Relaxed structures from a DFT study of S at the coincidence interface of Cu(111) with Ta-terminated rock-salt TaN(111)

They can include metastable forms and reference structures, such as a clean host or a free molecule. Learned potentials proposed many of the starting structures, and made any amorphous part.

A periodic cell (Cu90N27STa36), relaxed in r2SCAN with the first 31 atoms held:
154
Lattice="8.849 2.1896 0 -6.3207 6.5687 0 -0.1344 -0.0832 24.7872" pbc="T T T"
N 7.215 2.768 20.003
N 2.068 4.055 20.027
N 5.17 4.877 20.002
N -0.067 6.263 20.035
N 3.069 7.155 19.972
N 1.239 1.227 20.11
N 4.241 1.917 20.127
N -2.952 5.534 20.111
N -0.879 3.367 20.163
Ta 1.726 5.855 21.244
Ta 2.958 0.715 21.276
Ta 5.993 1.456 21.348
Ta 3.802 3.659 21.331
Ta 0.859 2.966 21.392
Ta -4.254 4.325 21.374
Ta -1.238 5.134 21.383
Ta -6.3 6.526 21.372
Ta -2.135 2.138 21.494
Cu 2.815 2.217 23.488
Cu 1.881 4.418 23.471
Cu -4.516 6.466 23.514
Cu 0.386 6.465 23.469
Cu 2.893 6.743 23.49
Cu -1.986 6.762 23.5
Cu 0.352 1.827 23.629
Cu 7.64 2.165 23.6
Cu 5.226 2.514 23.591
Cu -0.539 4.129 23.614
Cu -2.955 4.54 23.603
Cu 4.375 4.782 23.573
Cu -2.065 2.259 23.967
Cu 3.176 3.789 0.799
Cu -0.67 5.919 0.814
Cu -5.765 5.997 0.812
Cu 1.861 5.959 0.792
Cu 1.886 1.55 0.885
Cu 4.356 1.59 0.877
Cu 0.686 3.7 0.895
Cu -3.169 5.999 0.883
Cu 4.413 6.067 0.872
Cu 0.497 8.117 0.89
Cu -0.666 1.535 1.03
Cu -1.886 3.816 1.03
Cu 5.612 3.794 1.014
Cu 1.899 3.033 2.949
Cu 0.609 5.231 2.896
Cu 3.133 5.234 2.883
Cu -4.457 5.258 2.939
Cu -0.681 7.403 2.948
Cu 1.866 7.419 2.887
Cu 0.631 0.842 2.983
Cu 3.137 0.852 2.986
Cu -0.631 3.045 2.998
Cu 4.376 3.029 2.978
Cu 6.91 3.02 3
Cu -1.924 5.262 2.99
Cu 5.649 5.254 2.991
Cu -1.913 2.315 5.012
Cu 0.63 2.307 5.031
Cu 5.654 2.294 5.026
Cu 8.202 2.293 5.006
Cu -3.191 4.514 5.023
Cu -0.641 4.516 5.014
Cu 1.878 4.505 4.978
Cu 4.384 4.503 5.002
Cu 0.612 6.685 4.974
Cu 3.128 6.69 4.965
Cu 3.137 2.303 5.06
Cu -4.441 6.686 5.06
Cu -1.919 6.691 5.069
Cu -0.639 1.558 7.04
Cu -1.9 3.792 7.044
Cu 5.658 3.778 7.013
Cu 4.37 5.974 7.04
Cu 0.613 8.119 7.049
Cu 1.878 1.565 7.142
Cu 4.407 1.576 7.137
Cu 0.635 3.783 7.051
Cu 3.119 3.776 7.084
Cu -5.707 5.933 7.094
Cu -3.178 5.944 7.134
Cu -0.625 5.974 7.107
Cu 1.874 5.96 7.052
Cu -0.603 3.026 9.025
Cu 6.893 3.004 9.002
Cu 5.641 5.289 8.994
Cu 4.376 3.109 9.098
Cu 0.585 0.756 9.168
Cu 3.154 0.829 9.204
Cu 1.853 3.013 9.186
Cu -4.417 5.203 9.232
Cu 0.655 5.211 9.176
Cu -1.824 5.264 9.173
Cu 3.131 5.255 9.159
Cu 1.847 7.383 9.151
Cu -0.651 7.466 9.253
Cu -1.973 2.319 10.824
Cu 7.792 2.181 11.234
Cu 5.413 2.599 11.232
Cu 0.337 1.936 11.28
Cu -0.387 4.244 11.253
Cu 2.047 4.538 11.318
Cu -2.789 4.584 11.269
Cu 4.527 4.929 11.253
Cu -4.403 6.508 11.335
Cu 0.514 6.544 11.35
Cu -1.839 6.8 11.362
Cu 3.002 6.806 11.36
S 2.595 2.343 11.763
Ta -1.941 2.345 13.306
Ta 3.914 3.682 13.448
Ta 0.198 0.154 13.492
Ta 5.986 1.524 13.506
Ta -4.083 4.55 13.475
Ta -1.162 5.252 13.521
Ta 3.081 0.82 13.61
Ta 0.967 3.044 13.568
Ta 1.808 5.915 13.617
N 5.671 3.341 14.65
N 3.617 5.433 14.698
N 1.43 7.752 14.678
N -0.37 1.809 14.803
N -2.402 3.937 14.758
N 0.434 4.656 14.94
N -4.54 6.149 14.904
N 2.622 2.515 14.957
N -1.599 6.877 14.95
Ta 4.474 2.155 16.14
Ta 7.196 2.747 16.134
Ta 2.278 4.379 16.08
Ta 5.186 4.909 16.131
Ta 0.229 6.499 16.075
Ta 2.953 7.034 16.131
Ta 1.237 1.234 16.222
Ta -0.873 3.376 16.229
Ta -2.914 5.524 16.206
N 3.098 0.842 17.189
N 1.016 3.06 17.294
N -1.099 5.268 17.293
N 3.778 3.745 17.475
N -0.32 7.979 17.531
N -2.118 2.136 17.636
N -4.256 4.366 17.559
N 1.695 5.857 17.587
N -6.327 6.511 17.551
Ta -0.286 1.813 18.696
Ta 2.543 2.338 18.704
Ta 5.406 3.096 18.738
Ta -2.395 3.991 18.694
Ta 0.34 4.528 18.723
Ta -4.469 6.23 18.674
Ta -1.775 6.796 18.712
Ta 3.377 5.333 18.876
Ta 1.265 7.527 18.907

A periodic cell (Cu90N27STa36), relaxed in r2SCAN with the first 31 atoms held:
154
Lattice="8.849 2.1896 0 -6.3207 6.5687 0 -0.1344 -0.0832 24.7872" pbc="T T T"
N 7.215 2.768 20.003
N 2.068 4.055 20.027
N 5.17 4.877 20.002
N -0.067 6.263 20.035
N 3.069 7.155 19.972
N 1.239 1.227 20.11
N 4.241 1.917 20.127
N -2.952 5.534 20.111
N -0.879 3.367 20.163
Ta 1.726 5.855 21.244
Ta 2.958 0.715 21.276
Ta 5.993 1.456 21.348
Ta 3.802 3.659 21.331
Ta 0.859 2.966 21.392
Ta -4.254 4.325 21.374
Ta -1.238 5.134 21.383
Ta -6.3 6.526 21.372
Ta -2.135 2.138 21.494
Cu 2.815 2.217 23.488
Cu 1.881 4.418 23.471
Cu -4.516 6.466 23.514
Cu 0.386 6.465 23.469
Cu 2.893 6.743 23.49
Cu -1.986 6.762 23.5
Cu 0.352 1.827 23.629
Cu 7.64 2.165 23.6
Cu 5.226 2.514 23.591
Cu -0.539 4.129 23.614
Cu -2.955 4.54 23.603
Cu 4.375 4.782 23.573
Cu -2.065 2.259 23.967
Cu 3.179 3.783 0.798
Cu -0.668 5.911 0.813
Cu -5.764 5.988 0.815
Cu 1.863 5.952 0.794
Cu 1.888 1.543 0.88
Cu 4.36 1.583 0.878
Cu 0.686 3.692 0.895
Cu -3.167 5.991 0.884
Cu 4.416 6.058 0.873
Cu 0.502 8.109 0.891
Cu -0.665 1.527 1.029
Cu -1.885 3.808 1.033
Cu 5.615 3.787 1.013
Cu 1.904 3.02 2.948
Cu -4.452 5.243 2.942
Cu 0.612 5.216 2.895
Cu 3.138 5.221 2.884
Cu -0.674 7.389 2.948
Cu 1.869 7.404 2.894
Cu 0.634 0.828 2.979
Cu 3.139 0.839 2.981
Cu -0.63 3.032 3.002
Cu 4.382 3.018 2.976
Cu 6.915 3.008 3.001
Cu -1.92 5.249 2.993
Cu 5.652 5.241 2.995
Cu -1.915 2.296 5.019
Cu 0.634 2.288 5.025
Cu 5.657 2.278 5.028
Cu 8.207 2.275 5.004
Cu -3.183 4.499 5.031
Cu -0.637 4.497 5.017
Cu 1.885 4.484 4.976
Cu 4.391 4.483 5.006
Cu 0.619 6.66 4.98
Cu 3.137 6.668 4.974
Cu 3.149 2.28 5.053
Cu -4.436 6.671 5.057
Cu -1.91 6.68 5.062
Cu -0.638 1.539 7.031
Cu 5.651 3.746 7.041
Cu 0.644 3.76 7.05
Cu 4.392 5.942 7.047
Cu 0.616 8.092 7.033
Cu 1.887 1.559 7.138
Cu 3.129 3.733 7.072
Cu -1.897 3.767 7.05
Cu -5.696 5.914 7.083
Cu -3.158 5.947 7.123
Cu -0.63 5.947 7.108
Cu 1.885 5.925 7.056
Cu 4.417 1.552 7.169
Cu -0.587 2.996 9.011
Cu 6.905 2.958 8.994
Cu 5.671 5.239 9.033
Cu 0.603 0.742 9.141
Cu 3.152 5.188 9.112
Cu 1.877 7.347 9.113
Cu 3.135 0.818 9.25
Cu 1.845 3.01 9.236
Cu 4.347 3.061 9.171
Cu -4.378 5.163 9.154
Cu -1.826 5.228 9.181
Cu 0.656 5.192 9.179
Cu -0.621 7.417 9.26
Cu -1.865 2.243 10.838
Cu 7.783 2.191 11.201
Cu 4.551 4.802 11.244
Cu 0.523 1.905 11.27
Cu 5.424 2.531 11.273
Cu -0.327 4.169 11.259
Cu -2.716 4.48 11.288
Cu 2.069 4.488 11.343
Cu -4.354 6.465 11.316
Cu 2.986 2.293 11.356
Cu 0.448 6.49 11.379
Cu -1.901 6.797 11.37
S 2.863 6.996 11.748
Ta -1.987 2.378 13.311
Ta 0.207 0.192 13.483
Ta 5.942 1.511 13.547
Ta 1.008 3.071 13.521
Ta 3.885 3.688 13.524
Ta -4.12 4.539 13.468
Ta -1.171 5.261 13.512
Ta 3.066 0.862 13.577
Ta 1.777 5.907 13.707
N -0.362 1.846 14.744
N 5.685 3.35 14.658
N 1.413 7.813 14.688
N -2.427 3.975 14.756
N 3.636 5.475 14.787
N 0.387 4.637 14.921
N -4.533 6.166 14.872
N 2.603 2.501 14.954
N -1.63 6.877 14.953
Ta 2.231 4.346 16.023
Ta 0.219 6.49 16.044
Ta 4.457 2.162 16.133
Ta 7.244 2.799 16.142
Ta 1.206 1.218 16.196
Ta -0.881 3.376 16.212
Ta 5.249 4.917 16.154
Ta -2.928 5.562 16.224
Ta 2.955 7.114 16.153
N 3.081 0.874 17.186
N 1.005 3.051 17.284
N -1.102 5.266 17.281
N 3.762 3.777 17.433
N -4.256 4.347 17.55
N 1.708 5.852 17.547
N -0.309 7.987 17.495
N -0.018 -0.034 17.603
N -2.107 2.143 17.683
Ta -0.278 1.828 18.715
Ta 2.553 2.356 18.705
Ta 5.386 3.096 18.716
Ta -2.393 4.001 18.704
Ta 0.342 4.536 18.72
Ta -4.464 6.221 18.666
Ta -1.768 6.802 18.706
Ta 3.377 5.325 18.873
Ta 1.256 7.526 18.898

A periodic cell (Cu91N27STa36), relaxed in r2SCAN with the first 31 atoms held:
155
Lattice="8.849 2.1896 0 -6.3207 6.5687 0 -0.1344 -0.0832 24.7872" pbc="T T T"
N 7.215 2.768 20.003
N 2.068 4.055 20.027
N 5.17 4.877 20.002
N -0.067 6.263 20.035
N 3.069 7.155 19.972
N 1.239 1.227 20.11
N 4.241 1.917 20.127
N -2.952 5.534 20.111
N -0.879 3.367 20.163
Ta 1.726 5.855 21.244
Ta 2.958 0.715 21.276
Ta 5.993 1.456 21.348
Ta 3.802 3.659 21.331
Ta 0.859 2.966 21.392
Ta -4.254 4.325 21.374
Ta -1.238 5.134 21.383
Ta -6.3 6.526 21.372
Ta -2.135 2.138 21.494
Cu 2.815 2.217 23.488
Cu 1.881 4.418 23.471
Cu -4.516 6.466 23.514
Cu 0.386 6.465 23.469
Cu 2.893 6.743 23.49
Cu -1.986 6.762 23.5
Cu 0.352 1.827 23.629
Cu 7.64 2.165 23.6
Cu 5.226 2.514 23.591
Cu -0.539 4.129 23.614
Cu -2.955 4.54 23.603
Cu 4.375 4.782 23.573
Cu -2.065 2.259 23.967
Cu 3.123 3.815 0.796
Cu -0.712 5.937 0.791
Cu 1.814 5.987 0.775
Cu 4.363 6.099 0.843
Cu 3.037 8.22 0.785
Cu 1.841 1.581 0.878
Cu 4.303 1.617 0.856
Cu 0.64 3.726 0.9
Cu -3.209 6.028 0.862
Cu 0.436 8.146 0.855
Cu -0.708 1.561 1.02
Cu -1.934 3.836 1.012
Cu 5.549 3.828 0.981
Cu 3.051 5.284 2.849
Cu 1.781 7.475 2.838
Cu 4.29 3.072 2.95
Cu 6.814 3.072 2.947
Cu -4.537 5.313 2.884
Cu -1.996 5.31 2.945
Cu 0.537 5.276 2.872
Cu 5.559 5.301 2.948
Cu -0.756 7.447 2.907
Cu 0.554 0.893 2.957
Cu 3.061 0.905 2.959
Cu -0.709 3.085 2.98
Cu 1.823 3.079 2.951
Cu 8.063 2.374 4.926
Cu -3.296 4.588 4.944
Cu 0.516 6.747 4.927
Cu 3.019 6.767 4.887
Cu 5.537 2.35 4.977
Cu -2.042 2.373 4.96
Cu 0.52 2.365 5.013
Cu -0.743 4.573 4.963
Cu 1.779 4.569 4.958
Cu 4.263 4.56 4.951
Cu -4.549 6.766 4.997
Cu -2.016 6.767 5.007
Cu 3.029 2.37 5.071
Cu 4.241 6.054 6.92
Cu 2.938 8.263 6.931
Cu -0.806 1.646 6.986
Cu 5.49 3.821 6.959
Cu -2.047 3.86 6.952
Cu 0.516 3.854 7.005
Cu -0.75 6.046 7.005
Cu -3.299 6.06 7.015
Cu 1.781 6.06 6.997
Cu 0.462 8.184 6.995
Cu 4.272 1.649 7.149
Cu 2.989 3.859 7.114
Cu 1.736 1.651 7.159
Cu -4.742 5.406 8.84
Cu 6.707 3.039 8.94
Cu -0.775 3.115 8.94
Cu 5.463 5.32 8.877
Cu -1.982 5.335 8.999
Cu 0.563 5.358 9.005
Cu 1.688 7.508 9.148
Cu 0.375 0.92 9.153
Cu 4.19 3.152 9.183
Cu 3.002 5.38 9.16
Cu -0.796 7.49 9.216
Cu 2.984 0.897 9.251
Cu 1.683 3.124 9.257
Cu -2.131 2.267 10.744
Cu -3.633 4.788 10.653
Cu -0.408 4.526 10.943
Cu 7.766 2.349 11.244
Cu 4.257 4.762 11.208
Cu 0.315 2.191 11.269
Cu 5.324 2.541 11.293
Cu -4.614 6.795 11.33
Cu -1.99 6.813 11.329
Cu 2.882 2.377 11.388
Cu 1.874 4.557 11.387
Cu 0.455 6.717 11.357
Cu 2.893 6.891 11.368
S -2.205 4.047 11.984
Ta -1.897 2.206 13.415
Ta -4.043 4.554 13.404
Ta 0.215 0.151 13.484
Ta 6.02 1.495 13.537
Ta 3.937 3.701 13.548
Ta 3.115 0.857 13.584
Ta 1.074 3.048 13.57
Ta -1.048 5.267 13.621
Ta 1.845 5.944 13.656
N 5.702 3.301 14.72
N 3.673 5.515 14.704
N 1.472 7.774 14.73
N -0.295 1.815 14.817
N -2.39 3.959 14.839
N -4.477 6.152 14.841
N 2.639 2.474 14.966
N 0.48 4.607 14.983
N -1.587 6.887 14.982
Ta 2.332 4.324 16.044
Ta 0.257 6.477 16.045
Ta 1.251 1.18 16.219
Ta 4.469 2.17 16.185
Ta 7.275 2.766 16.181
Ta 5.178 4.9 16.172
Ta 3.041 7.091 16.157
Ta -0.842 3.357 16.264
Ta -2.939 5.552 16.256
N 3.113 0.865 17.214
N 1.051 3.039 17.282
N -1.087 5.261 17.284
N 3.756 3.753 17.521
N 1.732 5.847 17.543
N -0.289 7.96 17.491
N -4.229 4.33 17.607
N -6.326 6.516 17.615
N -2.12 2.148 17.66
Ta -0.282 1.825 18.712
Ta 2.542 2.336 18.725
Ta 5.42 3.079 18.717
Ta -2.37 3.997 18.714
Ta 0.356 4.524 18.716
Ta -4.465 6.216 18.677
Ta -1.75 6.788 18.715
Ta 3.377 5.333 18.909
Ta 1.256 7.526 18.907

A slab (Cu91N27STa36), relaxed in r2SCAN with the first 31 atoms held:
155
Lattice="8.849 2.1896 0 -6.3207 6.5687 0 0 0 35.55" pbc="T T F"
N 3.069 7.155 13.028
N 7.215 2.768 13.059
N 2.068 4.055 13.083
N 5.17 4.877 13.058
N -0.067 6.263 13.091
N 1.239 1.227 13.166
N 4.241 1.917 13.184
N -0.879 3.367 13.219
N -2.952 5.534 13.167
Ta 1.726 5.855 14.301
Ta -3.363 7.284 14.332
Ta 0.859 2.966 14.448
Ta 3.802 3.659 14.387
Ta -1.238 5.134 14.439
Ta 4.595 6.515 14.43
Ta -0.328 8.025 14.405
Ta 2.549 8.716 14.428
Ta 6.714 4.328 14.551
Cu 2.815 2.217 16.544
Cu 1.881 4.418 16.527
Cu 0.386 6.465 16.525
Cu 2.893 6.743 16.546
Cu 5.226 2.514 16.648
Cu 4.375 4.782 16.629
Cu -4.516 6.466 16.57
Cu -1.986 6.762 16.557
Cu 0.352 1.827 16.685
Cu 7.64 2.165 16.657
Cu -0.539 4.129 16.67
Cu -2.955 4.54 16.66
Cu -2.065 2.259 17.023
S -0.197 1.892 4.754
Ta 0.201 0.13 6.434
Ta -1.954 2.352 6.403
Ta -4.045 4.55 6.525
Ta 3.14 0.869 6.614
Ta 1.038 3.061 6.557
Ta 3.933 3.755 6.638
Ta -1.128 5.275 6.62
Ta 6.009 1.558 6.664
Ta 1.848 5.984 6.771
N -0.314 1.814 7.782
N 5.692 3.354 7.763
N -2.398 3.972 7.839
N 3.696 5.512 7.837
N -4.504 6.218 7.84
N 1.476 7.852 7.824
N 2.606 2.477 7.981
N 0.375 4.558 7.963
N -1.643 6.873 7.991
Ta 2.246 4.336 8.988
Ta 0.215 6.448 8.993
Ta 1.222 1.201 9.226
Ta 4.448 2.156 9.222
Ta 7.267 2.835 9.219
Ta 5.238 4.917 9.236
Ta -2.961 5.563 9.249
Ta 3.073 7.152 9.192
Ta -0.872 3.354 9.268
N 3.083 0.863 10.239
N 1.03 3.054 10.309
N -1.102 5.265 10.308
N 3.732 3.785 10.473
N 1.732 5.877 10.515
N -0.273 7.96 10.49
N 4.625 6.532 10.651
N 2.516 8.72 10.658
N 6.734 4.346 10.767
Ta 5.39 3.083 11.75
Ta -4.454 6.226 11.73
Ta -0.27 1.843 11.77
Ta 2.553 2.363 11.752
Ta -2.362 4.014 11.767
Ta 0.359 4.538 11.752
Ta -1.745 6.808 11.754
Ta 3.382 5.318 11.915
Ta 1.242 7.537 11.941
Cu 1.715 5.87 18.647
Cu 1.739 1.465 18.728
Cu 4.212 1.502 18.719
Cu 3.029 3.702 18.651
Cu -0.815 5.83 18.661
Cu -3.317 5.908 18.729
Cu 4.266 5.971 18.726
Cu 0.356 8.029 18.738
Cu 2.939 8.095 18.665
Cu 0.533 3.615 18.751
Cu -0.812 1.447 18.879
Cu -2.036 3.724 18.882
Cu 5.468 3.706 18.861
Cu 2.978 5.139 20.748
Cu 0.474 0.75 20.833
Cu 2.981 0.761 20.818
Cu 1.738 2.942 20.801
Cu 4.224 2.938 20.826
Cu 0.452 5.139 20.759
Cu -4.61 5.158 20.791
Cu -2.077 5.166 20.84
Cu -0.829 7.314 20.796
Cu 1.714 7.326 20.754
Cu 6.76 2.931 20.857
Cu -0.793 2.95 20.861
Cu 5.497 5.156 20.854
Cu 1.71 4.404 22.845
Cu 0.45 6.592 22.846
Cu 2.975 6.586 22.84
Cu -2.08 2.211 22.899
Cu 0.456 2.208 22.889
Cu 2.972 2.208 22.889
Cu 5.497 2.206 22.886
Cu 8.039 2.201 22.875
Cu -3.347 4.408 22.887
Cu -0.812 4.41 22.881
Cu 4.229 4.4 22.874
Cu -4.603 6.585 22.887
Cu -2.081 6.598 22.893
Cu -0.818 1.475 24.945
Cu -2.083 3.673 24.946
Cu 0.446 3.671 24.934
Cu 2.966 3.672 24.935
Cu 5.496 3.671 24.944
Cu -0.816 5.864 24.937
Cu 1.708 5.86 24.918
Cu 4.234 5.86 24.933
Cu 0.444 8.048 24.933
Cu 2.974 8.042 24.935
Cu 1.708 1.477 24.951
Cu 4.235 1.483 24.953
Cu -3.345 5.86 24.952
Cu 0.442 0.737 27
Cu 2.969 0.741 27.007
Cu -0.822 2.93 26.996
Cu 1.703 2.931 26.998
Cu 4.229 2.934 27
Cu 6.76 2.932 26.996
Cu -4.615 5.119 26.999
Cu -2.083 5.123 27.001
Cu 0.443 5.122 26.99
Cu 2.967 5.122 26.99
Cu 5.496 5.123 26.997
Cu -0.822 7.312 26.999
Cu 1.705 7.309 26.99
Cu -2.088 2.199 29.037
Cu 0.44 2.197 29.039
Cu 2.967 2.199 29.044
Cu 5.496 2.2 29.039
Cu 8.024 2.197 29.037
Cu -3.351 4.389 29.04
Cu -0.821 4.388 29.038
Cu 1.704 4.388 29.035
Cu 4.232 4.39 29.038
Cu -4.616 6.576 29.044
Cu -2.086 6.578 29.043
Cu 0.442 6.577 29.036
Cu 2.968 6.577 29.035

A slab (Cu91N27STa36), relaxed in r2SCAN with the first 31 atoms held:
155
Lattice="8.849 2.1896 0 -6.3207 6.5687 0 0 0 35.55" pbc="T T F"
N 3.069 7.155 13.028
N 7.215 2.768 13.059
N 2.068 4.055 13.083
N 5.17 4.877 13.058
N -0.067 6.263 13.091
N 1.239 1.227 13.166
N 4.241 1.917 13.184
N -0.879 3.367 13.219
N -2.952 5.534 13.167
Ta 1.726 5.855 14.301
Ta -3.363 7.284 14.332
Ta 0.859 2.966 14.448
Ta 3.802 3.659 14.387
Ta -1.238 5.134 14.439
Ta 4.595 6.515 14.43
Ta -0.328 8.025 14.405
Ta 2.549 8.716 14.428
Ta 6.714 4.328 14.551
Cu 2.815 2.217 16.544
Cu 1.881 4.418 16.527
Cu 0.386 6.465 16.525
Cu 2.893 6.743 16.546
Cu 5.226 2.514 16.648
Cu 4.375 4.782 16.629
Cu -4.516 6.466 16.57
Cu -1.986 6.762 16.557
Cu 0.352 1.827 16.685
Cu 7.64 2.165 16.657
Cu -0.539 4.129 16.67
Cu -2.955 4.54 16.66
Cu -2.065 2.259 17.023
S -4.397 6.287 4.753
Ta 0.166 0.158 6.425
Ta -4.033 4.516 6.429
Ta 3.149 0.902 6.539
Ta -1.927 2.345 6.495
Ta 6.038 1.57 6.637
Ta 1.006 3.067 6.611
Ta 3.928 3.768 6.638
Ta -1.091 5.246 6.611
Ta 1.859 5.987 6.769
N -0.306 1.808 7.829
N 5.675 3.333 7.764
N -2.401 3.986 7.832
N 3.698 5.536 7.85
N -4.488 6.206 7.766
N 1.48 7.84 7.838
N 2.623 2.467 7.972
N 0.361 4.548 7.974
N -1.626 6.886 7.973
Ta 2.244 4.326 8.976
Ta 0.218 6.438 8.982
Ta 1.246 1.169 9.209
Ta 4.452 2.153 9.232
Ta 7.256 2.827 9.233
Ta 5.241 4.927 9.233
Ta -2.977 5.565 9.214
Ta 3.105 7.189 9.204
Ta -0.879 3.353 9.284
N 3.095 0.855 10.235
N 1.031 3.041 10.297
N -1.113 5.27 10.297
N 3.737 3.794 10.47
N 1.746 5.877 10.508
N -0.267 7.945 10.482
N 4.634 6.528 10.662
N 2.507 8.738 10.671
N 6.735 4.345 10.77
Ta 2.551 2.367 11.746
Ta 5.399 3.075 11.742
Ta 0.36 4.541 11.749
Ta -4.457 6.23 11.732
Ta -1.739 6.806 11.747
Ta -0.267 1.855 11.773
Ta -2.352 4.014 11.769
Ta 3.382 5.314 11.925
Ta 1.239 7.535 11.936
Cu 1.717 5.872 18.647
Cu 1.74 1.467 18.728
Cu 4.214 1.504 18.72
Cu 3.03 3.704 18.651
Cu -0.814 5.832 18.662
Cu -3.315 5.91 18.729
Cu 4.267 5.972 18.726
Cu 0.358 8.03 18.738
Cu 2.94 8.097 18.665
Cu 0.534 3.618 18.751
Cu -0.81 1.449 18.879
Cu -2.034 3.726 18.881
Cu 5.47 3.708 18.862
Cu 2.98 5.143 20.748
Cu 0.476 0.753 20.833
Cu 2.984 0.764 20.818
Cu 1.741 2.946 20.801
Cu 4.226 2.942 20.827
Cu 0.454 5.143 20.76
Cu -4.607 5.161 20.791
Cu -2.075 5.17 20.84
Cu -0.827 7.318 20.797
Cu 1.716 7.329 20.755
Cu 6.763 2.934 20.857
Cu -0.791 2.954 20.861
Cu 5.499 5.159 20.854
Cu 1.713 4.409 22.845
Cu 0.453 6.596 22.846
Cu 2.978 6.59 22.84
Cu -2.078 2.215 22.899
Cu 0.458 2.213 22.889
Cu 2.975 2.213 22.89
Cu 5.5 2.211 22.886
Cu 8.042 2.206 22.875
Cu -3.344 4.413 22.887
Cu -0.809 4.415 22.881
Cu 4.232 4.405 22.874
Cu -4.6 6.59 22.887
Cu -2.078 6.603 22.893
Cu -0.815 1.481 24.945
Cu -2.079 3.678 24.946
Cu 0.449 3.676 24.935
Cu 2.97 3.677 24.936
Cu 5.499 3.676 24.945
Cu -0.812 5.869 24.937
Cu 1.712 5.865 24.918
Cu 4.238 5.865 24.933
Cu 2.978 8.047 24.935
Cu 0.448 8.053 24.933
Cu 1.712 1.482 24.951
Cu 4.238 1.488 24.953
Cu -3.342 5.865 24.952
Cu 0.445 0.743 27
Cu 2.973 0.747 27.008
Cu -0.818 2.936 26.996
Cu 1.706 2.937 26.998
Cu 4.232 2.94 27.001
Cu 6.763 2.937 26.996
Cu -4.612 5.125 26.999
Cu -2.08 5.129 27.001
Cu 0.447 5.128 26.99
Cu 2.97 5.128 26.99
Cu 5.499 5.129 26.997
Cu -0.818 7.318 26.999
Cu 1.708 7.315 26.99
Cu -2.085 2.205 29.037
Cu 0.443 2.203 29.039
Cu 2.971 2.205 29.044
Cu 5.5 2.206 29.039
Cu 8.028 2.203 29.037
Cu -3.347 4.395 29.04
Cu -0.818 4.394 29.038
Cu 1.708 4.394 29.036
Cu 4.235 4.396 29.039
Cu -4.613 6.582 29.044
Cu -2.082 6.585 29.044
Cu 0.446 6.583 29.036
Cu 2.972 6.583 29.036
